Relaxed structures: Fm-3m PbS(100) on Fm-3m NiO(100)

2 cells of PbS(100) on 2 of NiO(100), with [010] along [01-1]; the film is strained by −1.2% and −1.4% in the plane and +0.6% along its normal. The learned potential PET-MAD placed the film on the substrate, for up to three pairs of terminations. DFT then relaxed up to 6 Å on each side of the interface, with the rest of the substrate held and the rest of the film rigid, and the same atoms of each slab alone.

The strained slab of Fm-3m PbS(100) alone (16 Pb and 16 S atoms), relaxed in r2SCAN+rVV10:
32
Lattice="0 5.8625 0 -5.8727 0 0 0 0 34.56" pbc="T T F"
Pb -2.921 2.876 6.838
Pb -5.858 5.807 6.838
S -5.851 2.878 6.903
S -2.915 5.809 6.903
S -2.916 2.877 9.633
S -5.852 5.809 9.633
Pb -5.854 2.881 9.686
Pb -2.918 5.812 9.686
S -5.857 2.883 12.796
Pb -2.921 2.883 12.796
Pb -5.857 5.814 12.796
S -2.921 5.814 12.796
Pb -5.857 2.883 15.786
S -2.921 2.883 15.786
S -5.857 5.814 15.786
Pb -2.921 5.814 15.786
S -5.857 2.883 18.775
Pb -2.921 2.883 18.775
Pb -5.857 5.814 18.775
S -2.921 5.814 18.775
Pb -5.857 2.883 21.765
S -2.921 2.883 21.765
S -5.857 5.814 21.765
Pb -2.921 5.814 21.765
S -5.851 2.878 24.927
Pb -2.917 2.881 24.873
Pb -5.853 5.813 24.873
S -2.914 5.809 24.927
Pb -5.86 2.876 27.721
S -2.918 2.876 27.658
S -5.854 5.807 27.658
Pb -2.924 5.807 27.721
